Relaxed structures: P-3m1 BaMg2As2(10-11) on P-3m1 SrMg2As2(10-11)

1 cell of BaMg2As2(10-11) on 1 of SrMg2As2(10-11), with [1-210] along [1-210]; the film is strained by −1.5% and −3.8% in the plane and +1.1% along its normal. The learned potential PET-MAD placed the film on the substrate, for up to three pairs of terminations. DFT then relaxed up to 6 Å on each side of the interface, with the rest of the substrate held and the rest of the film rigid, and the same atoms of each slab alone.

The interface (26 As, 7 Ba, 26 Mg and 6 Sr atoms), relaxed in r2SCAN+rVV10:
65
Lattice="4.402 0 0 -2.201 8.3142 0 0 0 56" pbc="T T F"
Mg 2.199 4.292 6.671
As -0.001 5.594 7.083
Sr 2.199 7.932 7.35
As 2.199 1.861 7.582
Mg -0.001 3.102 8.421
Mg -0.001 6.01 9.728
As 2.199 7.331 10.476
Sr 2.199 1.328 10.75
As -0.001 3.625 11.019
Mg 2.201 4.927 11.74
Mg 2.201 7.78 13.128
As 2.201 0.765 13.887
Sr 0 3.07 14.128
As 2.201 5.376 14.368
Mg 0 6.675 15.128
Mg 2.201 1.213 16.516
As 0 2.513 17.275
Sr 2.201 4.818 17.516
As 0 7.124 17.756
Mg 0 0.109 18.516
Mg 0 2.961 19.904
As 2.201 4.265 20.647
Sr -0.002 6.565 20.887
As 0 0.547 21.14
Mg 2.201 1.847 21.884
Mg 2.204 4.705 23.267
As 0.001 6.005 24.031
Sr 2.202 8.296 24.285
As 2.204 2.298 24.491
Mg 0.004 3.598 25.268
Mg 0.002 6.406 26.678
As 2.202 7.662 27.459
Ba 2.202 1.693 27.721
As 0.001 4.064 27.918
Mg 2.204 5.317 28.711
Mg 2.204 8.078 30.15
As 2.202 1.016 30.965
Ba 0.001 3.377 31.18
As 2.202 5.739 31.387
Mg 0.003 6.988 32.193
Mg 2.204 1.435 33.641
As 0.003 2.683 34.452
Ba 2.204 5.043 34.663
As 0.004 7.405 34.878
Mg 0.003 0.34 35.691
Mg 0.003 3.102 37.138
As 2.204 4.349 37.95
Ba 0.003 6.709 38.16
As 0.004 0.757 38.376
Mg 2.204 2.006 39.188
Mg 2.204 4.768 40.635
As 0.003 6.016 41.447
Ba 0.003 0.061 41.658
As 2.205 2.423 41.873
Mg 0.003 3.673 42.685
Mg 0.003 6.434 44.133
As 2.204 7.693 44.889
Ba 2.203 1.758 45.123
As 0.003 4.109 45.428
Mg 2.205 5.377 46.206
Mg 2.208 8.219 47.506
As 2.208 1.133 48.354
Ba 0.006 3.416 48.779
As 2.208 5.835 48.896
Mg 0.006 7.103 49.329

The slab of P-3m1 SrMg2As2(10-11) alone (12 As, 12 Mg and 6 Sr atoms), relaxed in r2SCAN+rVV10:
30
Lattice="4.402 0 0 -2.201 8.3142 0 0 0 32" pbc="T T F"
Mg 2.199 4.292 6.852
As -0.001 5.594 7.264
Sr 2.199 7.932 7.531
As 2.199 1.861 7.763
Mg -0.001 3.102 8.602
Mg -0.001 6.01 9.909
As 2.199 7.331 10.657
Sr 2.199 1.328 10.931
As -0.001 3.625 11.2
Mg 2.201 4.927 11.921
Mg 2.201 7.78 13.309
As 2.201 0.765 14.068
Sr 0 3.07 14.309
As 2.201 5.376 14.549
Mg 0 6.675 15.309
Mg 2.201 1.213 16.697
As 0 2.513 17.456
Sr 2.201 4.818 17.697
As 0 7.124 17.937
Mg 0 0.109 18.697
Mg 0 2.961 20.084
As 2.201 4.264 20.807
Sr 0.001 6.562 21.069
As 0.001 0.559 21.349
Mg 2.202 1.877 22.097
Mg 2.201 4.789 23.404
As 0.002 6.029 24.242
Sr 2.201 8.272 24.473
As 2.201 2.295 24.742
Mg -0.001 3.598 25.148

The strained slab of P-3m1 BaMg2As2(10-11) alone (14 As, 7 Ba and 14 Mg atoms), relaxed in r2SCAN+rVV10:
35
Lattice="4.402 0 0 -2.201 8.3142 0 0 0 35.84" pbc="T T F"
Mg 0.002 6.322 6.774
As 2.203 7.595 7.185
Ba 2.202 1.684 7.319
As 0.002 3.972 7.72
Mg 2.203 5.208 8.564
Mg 2.204 8.05 9.879
As 2.204 1.001 10.662
Ba 0.002 3.348 10.954
As 2.204 5.729 11.188
Mg 0.003 6.988 11.954
Mg 2.204 1.435 13.401
As 0.003 2.683 14.213
Ba 2.204 5.043 14.424
As 0.004 7.405 14.639
Mg 0.003 0.34 15.451
Mg 0.003 3.102 16.898
As 2.204 4.349 17.71
Ba 0.003 6.709 17.921
As 0.004 0.757 18.136
Mg 2.204 2.006 18.948
Mg 2.204 4.768 20.396
As 0.003 6.016 21.207
Ba 0.003 0.061 21.418
As 2.205 2.423 21.634
Mg 0.003 3.673 22.446
Mg 0.003 6.434 23.893
As 2.204 7.693 24.65
Ba 2.203 1.758 24.883
As 0.003 4.109 25.189
Mg 2.205 5.377 25.966
Mg 2.208 8.219 27.266
As 2.208 1.133 28.114
Ba 0.006 3.416 28.54
As 2.208 5.835 28.657
Mg 0.006 7.103 29.09
